Relaxed structures from a DFT study of these cases:
- Mo(CO)6 adsorbed on a full inhibitor layer of butanoic acid (bound by nPrCOOH + NH2* → C4H7O2* + NH3; 4.3 per nm²) on amorphous Si3N4 with 4.3 NH2 and 4.3 NH per nm²
- the reaction [C4H7O2]* + Mo(CO)6 → [C4H7O2]Mo(CO)5* + CO at a full inhibitor layer of butanoic acid (bound by nPrCOOH + NH2* → C4H7O2* + NH3; 4.3 per nm²) on amorphous Si3N4 with 4.3 NH2 and 4.3 NH per nm²
- the reaction Mo(CO)6 → MoC6O6(NH2)* (in which the surface's Si-N bond parts, with what it took from the surface in brackets) at a full inhibitor layer of butanoic acid (bound by nPrCOOH + NH2* → C4H7O2* + NH3; 4.3 per nm²) on amorphous Si3N4 with 4.3 NH2 and 4.3 NH per nm²
- the reaction Mo(CO)6 → Mo(CO)5* + CO at a full inhibitor layer of butanoic acid (bound by nPrCOOH + NH2* → C4H7O2* + NH3; 4.3 per nm²) on amorphous Si3N4 with 4.3 NH2 and 4.3 NH per nm²
- Mo(CO)6 adsorbed on a full inhibitor layer of butanoic acid (bound by nPrCOOH + NH2* → C4H7O2* + NH3; 4.3 per nm²), less one molecule per cell, on amorphous Si3N4 with 4.3 NH2 and 4.3 NH per nm²
- the reaction [C4H7O2]* + Mo(CO)6 → [C4H7O2]Mo(CO)5* + CO at a full inhibitor layer of butanoic acid (bound by nPrCOOH + NH2* → C4H7O2* + NH3; 4.3 per nm²), less one molecule per cell, on amorphous Si3N4 with 4.3 NH2 and 4.3 NH per nm²
- the reaction Mo(CO)6 → Mo(CO)5* + CO at a full inhibitor layer of butanoic acid (bound by nPrCOOH + NH2* → C4H7O2* + NH3; 4.3 per nm²), less one molecule per cell, on amorphous Si3N4 with 4.3 NH2 and 4.3 NH per nm²
- the reaction Mo(CO)6 → MoC6O6(NH2)* (in which the surface's Si-N bond parts, with what it took from the surface in brackets) at a full inhibitor layer of butanoic acid (bound by nPrCOOH + NH2* → C4H7O2* + NH3; 4.3 per nm²), less one molecule per cell, on amorphous Si3N4 with 4.3 NH2 and 4.3 NH per nm²

They can include metastable forms and reference structures, such as a clean host or a free molecule. Learned potentials proposed many of the starting structures, and made any amorphous part.

A slab (C26H53MoN41O16Si31), relaxed in r2SCAN+rVV10 with the first 39 atoms held:
168
Lattice="10.7284 0 0 0.5929 10.8538 0 0 0 32.5" pbc="T T F"
H 2.188 4.547 6
H 5.754 2.33 6.18
H 10.494 4.261 6.169
H 3.997 7.335 6.398
H 6.981 8.052 6.418
H 3.483 2.948 6.589
H 6.258 10.457 6.727
H 5.228 4.859 6.786
Si 1.007 4.577 6.898
H 1.956 8.568 7.009
H 10.335 1.802 7.179
N 3.734 6.919 7.282
Si 5.192 1.868 7.478
N 3.711 2.662 7.536
N 8.811 6.255 7.483
H 2.967 10.382 7.474
N 5.474 0.144 7.553
H 8.732 0.884 7.606
H 11.187 8.916 7.608
N 0.959 6.191 7.706
Si 7.428 7.49 7.714
N 8.138 0.096 7.828
Si 4.791 5.75 7.882
Si 2.231 7.385 7.867
N 10.335 8.554 8.019
N 1.193 3.546 8.275
Si 10.277 6.88 8.401
N 3.258 10.443 8.433
Si 10.619 2.415 8.501
N 6.178 6.616 8.522
Si 6.697 0.455 8.707
N 6.376 2.136 8.839
Si 2.889 3.427 8.774
Si 9.291 9.658 8.783
Si 8.696 4.95 8.914
N 7.897 8.588 8.904
N 9.094 3.269 8.985
N 3.942 4.813 9.137
N 2.371 7.853 9.543
Si 2.269 0.801 9.61
N 0.548 1.141 9.553
Si 3.478 9.263 9.639
Si 7.493 3.033 9.836
N 9.803 5.953 9.792
N 7.269 4.74 9.885
N 3.088 2.267 9.993
N 4.977 8.651 10.037
Si 6.637 8.918 10.034
Si 6.413 6.196 10.215
N 7.105 10.532 10.336
N 9.644 10.54 10.305
Si 3.918 5.095 10.828
N 3.417 10.569 10.808
Si 10.532 0.261 10.88
Si 1.958 7.071 11.108
N 7.031 7.584 11.079
N 4.996 6.294 11.228
N 2.284 5.335 11.275
N 7.779 2.469 11.468
Si 10.015 5.757 11.464
Si 8.425 10.339 11.505
Si 3.672 2.46 11.611
N 4.653 3.808 11.634
Si 4.697 7.941 11.642
N 0.966 9.678 11.593
N 11.104 7.057 11.752
N 10.484 4.108 11.868
N 3.028 7.998 12.145
N 4.753 1.266 12.181
N 10.502 1.358 12.247
Si 9.424 2.738 12.271
Si 1.434 4.233 12.338
N 8.958 8.859 12.321
Si 4.383 10.712 12.252
Si 10.632 8.58 12.416
Si 6.452 1.727 12.521
N 8.698 6.023 12.511
Si 7.929 7.515 12.496
N 2.224 2.705 12.553
H 4.934 4.12 12.56
N 5.271 9.279 12.621
Si 2.133 9.369 12.835
N 7.371 0.361 12.893
Si 1.287 1.392 13.184
N 2.944 10.837 13.309
H 8.748 5.517 13.403
H 5.447 9.162 13.61
H 7.901 10.656 13.739
O 6.274 2.823 13.784
O 9.023 2.77 13.883
O 1.284 4.927 13.862
O 7.014 7.474 13.895
N 0.845 8.835 13.864
O 3.439 5.439 14.24
C 2.278 5.445 14.59
H 0.913 8.179 14.626
O 0.818 1.736 14.729
C 5.668 2.488 14.953
C 8.973 3.481 14.998
O 8.93 4.695 15.024
C 7.172 8.117 15.07
O 5.265 1.37 15.176
O 7.832 9.122 15.197
H 9.368 0.69 15.459
H 4.789 4.294 15.542
H 7.671 1.054 15.594
H 2.989 7.805 15.63
H 0.75 6.411 15.686
C 1.646 1.862 15.806
H 6.515 4.24 15.762
H 5.428 7.16 15.754
C 5.604 3.649 15.896
C 1.766 6.051 15.866
O 2.32 2.844 15.977
C 8.627 1.166 16.106
C 6.409 7.429 16.161
H 2.675 10.724 16.168
C 8.956 2.647 16.258
H 6.919 6.471 16.316
C 2.671 7.134 16.437
H 1.655 5.222 16.576
H 6.027 10.224 16.623
C 1.575 0.674 16.718
H 9.948 2.777 16.711
H 0.53 0.36 16.784
H 3.586 6.674 16.818
H 8.265 3.14 16.948
H 4.525 9.337 16.875
O 9.433 6.84 17.1
H 1.121 8.479 17.153
C 5.391 3.249 17.348
C 5.52 9.527 17.289
H 8.946 10.238 17.284
C 8.541 0.447 17.446
C 6.296 8.226 17.449
H 4.388 2.835 17.451
C 1.987 7.932 17.538
H 6.089 2.449 17.615
H 7.299 8.448 17.827
H 9.46 0.551 18.029
H 3.245 1.18 17.954
H 2.668 8.656 17.986
H 7.727 0.843 18.06
C 2.197 0.901 18.086
H 4.849 5.225 18.066
H 6.571 4.867 18.193
C 9.498 6.513 18.19
H 5.811 7.593 18.197
C 5.569 4.433 18.288
H 1.636 7.274 18.334
H 5.386 10.022 18.252
H 1.466 2.917 18.384
H 2.788 10.806 18.629
C 1.469 1.959 18.906
H 0.433 1.667 19.095
H 5.428 4.142 19.331
O 8.621 3.066 19.725
H 1.953 2.11 19.873
C 8.985 4.136 19.886
O 1.946 5.129 19.989
C 0.852 5.454 20.035
Mo 9.626 6.064 20.197
C 7.677 6.647 20.495
C 10.271 7.999 20.45
O 10.641 9.074 20.561
O 6.599 6.954 20.705
C 9.757 5.726 22.216
O 9.83 5.552 23.341

A slab (C26H53MoN41O16Si31), relaxed in r2SCAN+rVV10 with the first 39 atoms held:
168
Lattice="10.7284 0 0 0.5929 10.8538 0 0 0 32.5" pbc="T T F"
H 2.188 4.547 6
H 5.754 2.33 6.18
H 10.494 4.261 6.169
H 3.997 7.335 6.398
H 6.981 8.052 6.418
H 3.483 2.948 6.589
H 6.258 10.457 6.727
H 5.228 4.859 6.786
Si 1.007 4.577 6.898
H 1.956 8.568 7.009
H 10.335 1.802 7.179
N 3.734 6.919 7.282
Si 5.192 1.868 7.478
N 3.711 2.662 7.536
N 8.811 6.255 7.483
H 2.967 10.382 7.474
N 5.474 0.144 7.553
H 8.732 0.884 7.606
H 11.187 8.916 7.608
N 0.959 6.191 7.706
Si 7.428 7.49 7.714
N 8.138 0.096 7.828
Si 4.791 5.75 7.882
Si 2.231 7.385 7.867
N 10.335 8.554 8.019
N 1.193 3.546 8.275
Si 10.277 6.88 8.401
N 3.258 10.443 8.433
Si 10.619 2.415 8.501
N 6.178 6.616 8.522
Si 6.697 0.455 8.707
N 6.376 2.136 8.839
Si 2.889 3.427 8.774
Si 9.291 9.658 8.783
Si 8.696 4.95 8.914
N 7.897 8.588 8.904
N 9.094 3.269 8.985
N 3.942 4.813 9.137
N 2.371 7.853 9.543
Si 2.272 0.8 9.612
N 0.551 1.145 9.556
Si 3.476 9.263 9.638
Si 7.493 3.036 9.835
N 9.81 5.948 9.787
N 7.268 4.741 9.88
N 3.091 2.267 9.993
N 4.975 8.647 10.027
Si 6.632 8.922 10.031
Si 6.412 6.196 10.216
N 7.103 10.534 10.334
N 9.645 10.551 10.299
Si 3.917 5.09 10.829
N 3.424 10.568 10.808
Si 10.535 0.261 10.881
Si 1.956 7.071 11.11
N 7.013 7.594 11.087
N 4.994 6.289 11.228
N 2.283 5.334 11.28
N 7.776 2.483 11.476
Si 10.015 5.757 11.459
Si 8.427 10.342 11.493
Si 3.669 2.457 11.612
N 4.655 3.803 11.64
Si 4.704 7.939 11.636
N 0.969 9.674 11.582
N 11.1 7.058 11.756
N 10.483 4.111 11.884
N 3.032 7.995 12.144
N 4.752 1.265 12.183
N 10.497 1.356 12.254
Si 9.423 2.739 12.284
Si 1.434 4.233 12.347
N 8.952 8.869 12.308
Si 4.386 10.706 12.257
Si 10.626 8.585 12.419
Si 6.447 1.737 12.514
N 8.675 6.011 12.468
Si 7.937 7.514 12.486
N 2.219 2.701 12.552
H 4.896 4.123 12.576
N 5.276 9.274 12.618
Si 2.132 9.364 12.834
N 7.385 0.378 12.881
Si 1.286 1.387 13.187
N 2.943 10.834 13.305
H 8.714 5.502 13.361
H 5.531 9.138 13.589
H 7.878 10.691 13.728
O 6.267 2.791 13.819
O 9.056 2.764 13.915
O 1.304 4.912 13.886
O 7.05 7.53 13.924
N 0.834 8.853 13.855
O 3.503 5.219 14.209
C 2.362 5.285 14.615
H 0.836 8.228 14.645
O 0.85 1.732 14.745
O 8.728 4.736 14.932
C 5.72 2.324 14.966
C 8.936 3.54 14.979
H 3.726 7.719 14.966
O 5.424 1.157 15.108
C 7.725 7.49 15.098
O 8.912 7.704 15.171
H 9.418 0.799 15.652
H 4.596 3.891 15.727
C 1.714 1.69 15.805
H 2.437 10.492 15.809
H 6.315 4.145 15.873
H 1.028 6.333 15.886
H 5.815 7.091 15.944
H 2.463 8.502 15.923
H 7.742 1.177 15.969
C 5.533 3.391 15.998
C 1.964 5.773 15.98
C 3.359 7.888 15.982
O 2.434 2.619 16.067
H 7.434 9.926 16.183
C 8.758 1.34 16.335
C 9.086 2.826 16.297
C 6.851 7.163 16.272
H 1.719 4.866 16.545
H 4.108 8.46 16.529
H 5.725 9.695 16.504
C 1.613 0.402 16.557
H 10.131 2.987 16.593
H 7.168 6.171 16.607
H 3.962 5.96 16.724
C 3.057 6.569 16.675
H 0.559 0.24 16.796
C 6.719 9.603 16.944
H 8.487 3.384 17.022
O 11.072 8.569 17.156
H 4.755 2.019 17.433
C 5.459 2.851 17.418
C 7.02 8.183 17.397
H 3.546 0.418 17.46
H 6.433 2.441 17.703
H 2.756 6.758 17.711
C 2.51 0.273 17.775
C 8.869 0.792 17.753
H 8.05 8.129 17.761
H 6.78 10.316 17.768
H 9.299 10.568 17.768
H 3.036 10.093 18.133
H 9.853 0.994 18.184
H 3.998 4.229 18.21
H 6.372 7.894 18.231
C 10.859 8.109 18.178
H 8.129 1.248 18.416
C 5.022 3.911 18.417
H 5.664 4.795 18.374
H 2.231 2.267 18.581
C 2.166 1.229 18.91
O 8.321 5.327 18.887
H 1.154 1.051 19.282
C 9.079 6.071 19.307
H 5.05 3.528 19.439
H 2.849 1.1 19.752
O 1.871 5.007 19.754
C 1.13 5.871 19.849
Mo 10.476 7.374 20.058
C 9.025 8.815 20.288
O 8.207 9.6 20.42
C 1.193 8.649 20.772
O 2.007 9.357 21.146
C 10.096 6.729 21.97
O 9.881 6.378 23.035

A slab (C26H53MoN41O16Si31), relaxed in r2SCAN+rVV10 with the first 39 atoms held:
168
Lattice="10.7284 0 0 0.5929 10.8538 0 0 0 32.5" pbc="T T F"
H 2.188 4.547 6
H 5.754 2.33 6.18
H 10.494 4.261 6.169
H 3.997 7.335 6.398
H 6.981 8.052 6.418
H 3.483 2.948 6.589
H 6.258 10.457 6.727
H 5.228 4.859 6.786
Si 1.007 4.577 6.898
H 1.956 8.568 7.009
H 10.335 1.802 7.179
N 3.734 6.919 7.282
Si 5.192 1.868 7.478
N 3.711 2.662 7.536
N 8.811 6.255 7.483
H 2.967 10.382 7.474
N 5.474 0.144 7.553
H 8.732 0.884 7.606
H 11.187 8.916 7.608
N 0.959 6.191 7.706
Si 7.428 7.49 7.714
N 8.138 0.096 7.828
Si 4.791 5.75 7.882
Si 2.231 7.385 7.867
N 10.335 8.554 8.019
N 1.193 3.546 8.275
Si 10.277 6.88 8.401
N 3.258 10.443 8.433
Si 10.619 2.415 8.501
N 6.178 6.616 8.522
Si 6.697 0.455 8.707
N 6.376 2.136 8.839
Si 2.889 3.427 8.774
Si 9.291 9.658 8.783
Si 8.696 4.95 8.914
N 7.897 8.588 8.904
N 9.094 3.269 8.985
N 3.942 4.813 9.137
N 2.371 7.853 9.543
Si 2.27 0.799 9.611
N 0.548 1.145 9.555
Si 3.48 9.262 9.636
Si 7.492 3.035 9.84
N 9.804 5.95 9.792
N 7.27 4.742 9.885
N 3.09 2.264 9.99
N 4.977 8.644 10.024
Si 6.635 8.922 10.034
Si 6.413 6.197 10.216
N 7.102 10.534 10.335
N 9.64 10.546 10.305
Si 3.922 5.09 10.827
N 3.423 10.565 10.806
Si 10.527 0.269 10.88
Si 1.96 7.069 11.102
N 7.021 7.59 11.091
N 4.996 6.291 11.23
N 2.287 5.335 11.271
N 7.779 2.482 11.478
Si 10.014 5.763 11.466
Si 8.421 10.346 11.506
Si 3.674 2.459 11.606
N 4.665 3.8 11.623
Si 4.703 7.941 11.633
N 0.967 9.684 11.581
N 11.105 7.061 11.745
N 10.489 4.124 11.904
N 3.03 7.997 12.137
N 4.751 1.266 12.183
N 10.496 1.365 12.252
Si 9.421 2.747 12.288
Si 1.445 4.242 12.349
N 8.957 8.865 12.321
Si 4.384 10.711 12.254
Si 10.631 8.586 12.402
Si 6.448 1.731 12.525
N 2.224 2.707 12.545
N 8.69 6.03 12.508
Si 7.924 7.523 12.506
H 4.914 4.114 12.559
N 5.273 9.28 12.61
Si 2.133 9.369 12.824
N 7.37 0.366 12.893
Si 1.287 1.397 13.179
N 2.938 10.84 13.3
H 8.774 5.533 13.401
H 5.562 9.18 13.574
H 7.88 10.659 13.738
O 6.265 2.8 13.809
N 0.839 8.836 13.848
O 9.017 2.782 13.905
O 1.374 4.956 13.881
O 7.069 7.513 13.951
O 3.594 5.17 14.122
C 2.47 5.313 14.557
H 3.936 7.649 14.641
H 0.906 8.172 14.602
O 0.846 1.77 14.728
C 5.709 2.398 14.981
C 9.083 3.52 15.003
O 9.111 4.736 14.996
C 7.382 8.114 15.125
O 5.321 1.267 15.164
O 7.776 9.254 15.193
H 9.41 0.725 15.564
H 2.786 8.611 15.578
H 4.88 4.186 15.651
C 3.647 7.945 15.65
H 7.735 1.145 15.774
C 1.71 1.776 15.791
H 1.228 6.473 15.82
H 2.521 10.581 15.789
H 6.6 4.087 15.873
C 2.155 5.902 15.904
C 5.677 3.509 15.982
O 2.366 2.748 16.058
H 7.87 6.361 16.149
H 4.461 8.524 16.089
C 8.722 1.26 16.223
H 6.181 6.762 16.212
C 9.101 2.732 16.29
C 7.18 7.201 16.3
C 1.685 0.483 16.54
H 1.922 5.043 16.543
C 3.302 6.721 16.484
H 4.176 6.071 16.574
H 10.117 2.853 16.689
H 0.642 0.284 16.809
H 8.461 3.273 16.994
O 0.524 8.578 17.096
H 6.287 9.694 17.26
H 3.628 0.658 17.409
C 5.459 3.049 17.416
H 4.426 2.721 17.528
H 3.043 7.028 17.502
H 9.009 10.431 17.54
C 8.702 0.627 17.609
H 6.086 2.174 17.613
H 8.395 8.325 17.649
C 2.617 0.403 17.737
C 7.401 7.867 17.652
C 6.356 8.913 18.02
H 9.679 0.688 18.098
C 0.538 8.1 18.134
H 5.371 8.452 18.133
H 3.248 10.212 18.066
H 7.984 1.126 18.266
H 6.816 4.479 18.325
H 5.143 5.028 18.256
C 5.777 4.154 18.415
H 7.417 7.084 18.415
H 2.158 2.339 18.595
C 2.191 1.291 18.899
O 9.212 5.036 19.016
H 6.603 9.394 18.969
H 1.197 1.012 19.262
H 5.619 3.818 19.442
C 9.885 5.882 19.383
O 2.699 5.091 19.491
H 2.884 1.206 19.737
C 1.928 5.914 19.668
Mo 0.471 7.317 20.027
C 9.682 8.65 20.419
C 1.914 8.661 20.616
O 8.834 9.381 20.638
O 2.741 9.381 20.933
C 11.038 6.629 21.957
O 10.934 6.263 23.033

A slab (C20H53N41O10Si31), relaxed in r2SCAN+rVV10 with the first 39 atoms held:
155
Lattice="10.7284 0 0 0.5929 10.8538 0 0 0 27.5" pbc="T T F"
H 2.188 4.547 6
H 5.754 2.33 6.18
H 10.494 4.261 6.169
H 3.997 7.335 6.398
H 6.981 8.052 6.417
H 3.483 2.948 6.589
H 6.258 10.457 6.727
H 5.228 4.859 6.786
Si 1.007 4.577 6.898
H 1.956 8.568 7.009
H 10.335 1.802 7.178
N 3.734 6.919 7.282
Si 5.192 1.868 7.478
N 3.711 2.662 7.536
N 8.811 6.255 7.483
H 2.967 10.382 7.474
N 5.474 0.144 7.553
H 8.732 0.884 7.605
H 11.187 8.916 7.608
N 0.959 6.191 7.706
Si 7.428 7.49 7.714
N 8.138 0.096 7.828
Si 4.791 5.75 7.882
Si 2.231 7.385 7.867
N 10.335 8.554 8.019
N 1.193 3.546 8.275
Si 10.277 6.88 8.401
N 3.258 10.443 8.433
Si 10.619 2.415 8.501
N 6.178 6.616 8.522
Si 6.697 0.455 8.707
N 6.376 2.136 8.839
Si 2.889 3.427 8.774
Si 9.291 9.658 8.783
Si 8.696 4.95 8.914
N 7.897 8.588 8.904
N 9.094 3.269 8.985
N 3.942 4.813 9.137
N 2.371 7.853 9.543
Si 2.27 0.799 9.611
N 0.55 1.143 9.556
Si 3.479 9.262 9.636
Si 7.492 3.037 9.83
N 9.803 5.953 9.793
N 7.269 4.742 9.88
N 3.089 2.266 9.994
N 4.976 8.642 10.022
Si 6.634 8.92 10.036
Si 6.413 6.197 10.217
N 7.104 10.533 10.337
N 9.647 10.544 10.299
Si 3.918 5.09 10.827
N 3.422 10.566 10.807
Si 10.534 0.261 10.882
Si 1.953 7.07 11.107
N 7.024 7.59 11.091
N 4.996 6.289 11.228
N 2.279 5.333 11.263
N 7.776 2.48 11.462
Si 10.007 5.763 11.466
Si 8.431 10.336 11.495
Si 3.666 2.459 11.616
N 4.657 3.8 11.629
Si 4.695 7.937 11.632
N 0.97 9.678 11.593
N 11.1 7.059 11.76
N 10.482 4.117 11.884
N 3.028 7.994 12.143
N 4.749 1.268 12.198
N 10.494 1.361 12.25
Si 9.42 2.745 12.274
Si 1.434 4.237 12.337
N 8.963 8.868 12.315
Si 4.384 10.709 12.254
Si 10.635 8.584 12.431
Si 6.451 1.738 12.504
N 8.673 6.013 12.499
Si 7.94 7.518 12.5
N 2.213 2.703 12.556
H 4.902 4.119 12.564
N 5.266 9.277 12.601
Si 2.138 9.368 12.839
N 7.382 0.376 12.874
Si 1.282 1.386 13.186
N 2.948 10.839 13.31
H 8.776 5.546 13.411
H 5.585 9.142 13.55
O 6.264 2.807 13.792
H 7.943 10.738 13.754
O 9.009 2.788 13.884
O 1.337 4.948 13.867
O 7.061 7.657 13.936
N 0.852 8.849 13.866
O 3.553 5.235 14.05
C 2.435 5.368 14.503
O 0.798 1.67 14.748
H 0.87 8.227 14.659
C 5.806 2.361 14.981
C 8.939 3.54 14.978
O 8.91 4.751 14.978
C 7.707 7.98 15.082
O 5.65 1.18 15.215
O 8.906 7.901 15.196
H 3.279 7.795 15.36
H 4.643 3.989 15.552
H 5.909 8.951 15.698
C 1.603 1.829 15.829
H 6.342 4.217 15.843
C 2.147 6.028 15.819
H 1.135 6.443 15.804
O 2.382 2.742 15.93
C 5.535 3.481 15.935
H 9.67 1.965 16.156
H 7.952 2.124 16.197
C 8.877 2.711 16.229
H 4.18 6.569 16.214
C 3.206 7.064 16.175
C 6.773 8.462 16.16
H 2.48 10.727 16.502
H 2.13 5.222 16.565
H 7.906 10.223 16.608
H 6.375 7.572 16.666
H 0.318 0.508 16.889
C 1.379 0.774 16.875
C 7.447 9.395 17.157
H 4.549 2.258 17.366
C 5.324 3.024 17.366
C 8.973 3.522 17.511
H 9.875 4.14 17.475
C 2.908 7.77 17.487
H 1.938 8.274 17.45
H 8.134 4.223 17.561
H 6.234 2.547 17.742
H 3.669 8.522 17.709
H 8.259 8.863 17.657
H 5.667 10.516 17.659
H 3.971 4.606 17.941
H 2.967 1.284 18.228
C 6.45 9.946 18.167
C 1.882 1.169 18.257
C 4.919 4.176 18.273
H 5.668 4.974 18.265
H 2.881 7.063 18.321
H 1.485 2.158 18.507
H 9.866 1.97 18.736
C 8.994 2.628 18.743
H 5.975 9.141 18.736
H 8.107 1.992 18.789
H 6.936 10.615 18.88
H 2.535 10.039 19.138
C 1.494 0.161 19.33
H 4.794 3.847 19.306
H 0.41 0.022 19.37
H 9.03 3.217 19.662
H 1.823 0.491 20.317

A slab (C26H53MoN41O16Si31), relaxed in r2SCAN+rVV10 with the first 39 atoms held:
168
Lattice="10.7284 0 0 0.5929 10.8538 0 0 0 32.5" pbc="T T F"
H 2.188 4.547 6
H 5.754 2.33 6.18
H 10.494 4.261 6.169
H 3.997 7.335 6.398
H 6.981 8.052 6.418
H 3.483 2.948 6.589
H 6.258 10.457 6.727
H 5.228 4.859 6.786
Si 1.007 4.577 6.898
H 1.956 8.568 7.009
H 10.335 1.802 7.179
N 3.734 6.919 7.282
Si 5.192 1.868 7.478
N 3.711 2.662 7.536
N 8.811 6.255 7.483
H 2.967 10.382 7.474
N 5.474 0.144 7.553
H 8.732 0.884 7.606
H 11.187 8.916 7.608
N 0.959 6.191 7.706
Si 7.428 7.49 7.714
N 8.138 0.096 7.828
Si 4.791 5.75 7.882
Si 2.231 7.385 7.867
N 10.335 8.554 8.019
N 1.193 3.546 8.275
Si 10.277 6.88 8.401
N 3.258 10.443 8.433
Si 10.619 2.415 8.501
N 6.178 6.616 8.522
Si 6.697 0.455 8.707
N 6.376 2.136 8.839
Si 2.889 3.427 8.774
Si 9.291 9.658 8.783
Si 8.696 4.95 8.914
N 7.897 8.588 8.904
N 9.094 3.269 8.985
N 3.942 4.813 9.137
N 2.371 7.853 9.543
Si 2.266 0.798 9.616
N 0.549 1.158 9.581
Si 3.466 9.264 9.641
N 9.827 5.943 9.784
Si 7.474 3.041 9.863
N 7.276 4.752 9.893
N 3.097 2.259 9.983
N 4.966 8.651 9.999
Si 6.614 8.936 10.009
Si 6.412 6.206 10.217
N 7.112 10.534 10.312
N 9.669 10.552 10.283
Si 3.932 5.07 10.833
N 3.396 10.562 10.822
Si 10.523 0.3 10.916
Si 1.98 7.054 11.099
N 6.954 7.637 11.115
N 4.998 6.279 11.22
N 2.293 5.322 11.275
Si 8.449 10.309 11.444
N 7.732 2.519 11.537
Si 10.033 5.771 11.462
Si 3.677 2.449 11.599
N 4.696 3.773 11.608
Si 4.745 7.939 11.619
N 0.936 9.728 11.689
N 0.399 7.063 11.766
N 10.501 4.147 11.937
N 3.052 7.995 12.108
N 4.742 1.25 12.169
N 10.459 1.4 12.292
Si 9.396 2.789 12.333
N 8.99 8.848 12.274
Si 4.368 10.707 12.277
Si 1.459 4.243 12.38
N 8.694 6.067 12.44
N 2.215 2.69 12.528
Si 7.933 7.546 12.49
Si 10.649 8.57 12.461
Si 6.432 1.657 12.565
H 4.916 4.098 12.55
N 5.256 9.286 12.603
N 7.417 0.315 12.821
Si 2.172 9.346 12.823
H 8.279 5.354 13.041
Si 1.283 1.402 13.204
N 2.917 10.833 13.329
H 5.591 9.176 13.551
H 7.769 10.565 13.594
O 9.019 2.996 13.947
O 3.755 5.004 13.889
O 7.075 7.683 13.93
N 0.975 8.619 13.921
O 1.519 4.849 13.98
O 6.217 2.255 14.144
H 1.176 7.642 14.125
O 7.511 4.628 14.329
C 2.746 4.968 14.554
C 8.334 3.84 14.736
O 5.584 0.205 14.847
O 0.749 1.768 14.75
C 9.893 10.848 14.882
C 5.853 1.363 15.102
O 4.225 7.684 15.056
C 7.781 7.807 15.082
O 8.99 7.75 15.089
C 3.226 7.99 15.524
O 8.582 0.452 15.627
O 2.785 2.199 15.57
C 1.601 2.047 15.756
C 2.765 5.089 16.045
H 6.232 8.848 16.054
C 8.725 3.735 16.171
H 9.798 3.933 16.191
H 4.809 5.7 16.162
H 4.56 3.993 16.258
H 2.36 6.067 16.301
C 6.919 8.027 16.284
H 6.289 7.136 16.381
Mo 1.603 8.847 16.412
C 5.781 1.919 16.488
H 8.613 2.695 16.491
H 6.254 2.895 16.524
H 2.073 4.379 16.487
H 4.707 2.071 16.643
C 4.165 4.941 16.607
C 3.094 10.217 16.59
C 0.443 7.19 16.725
H 8.285 5.716 16.795
H 6.92 4.645 16.909
O 4.088 10.699 16.905
H 10.697 1.673 17.077
C 0.9 2.236 17.074
H 0.593 3.289 17.074
C 7.996 4.706 17.081
O 10.673 6.232 17.11
H 6.612 10.826 17.339
H 8.202 9.256 17.482
C 10.995 9.944 17.493
C 6.293 0.996 17.592
H 7.383 1.03 17.636
C 7.675 8.304 17.572
H 8.444 7.545 17.729
H 2.758 2.316 18.135
C 4.203 5.026 18.124
C 2.287 8.404 18.166
C 1.732 1.994 18.325
O 10.369 10.53 18.257
H 1.78 0.924 18.538
C 8.32 4.459 18.547
H 5.221 4.893 18.5
H 3.844 5.993 18.484
H 3.583 4.255 18.587
H 5.937 9.082 18.627
H 9.39 4.567 18.736
H 8.031 3.449 18.85
C 6.724 8.334 18.762
C 5.714 1.367 18.95
H 6.23 7.367 18.89
H 4.634 1.206 18.969
H 5.897 2.418 19.189
H 7.797 5.165 19.194
O 2.697 8.142 19.215
H 1.145 3.807 19.363
C 1.153 2.725 19.528
H 6.158 0.764 19.743
H 10.852 2.411 19.72
H 7.251 8.568 19.688
H 1.736 2.528 20.428
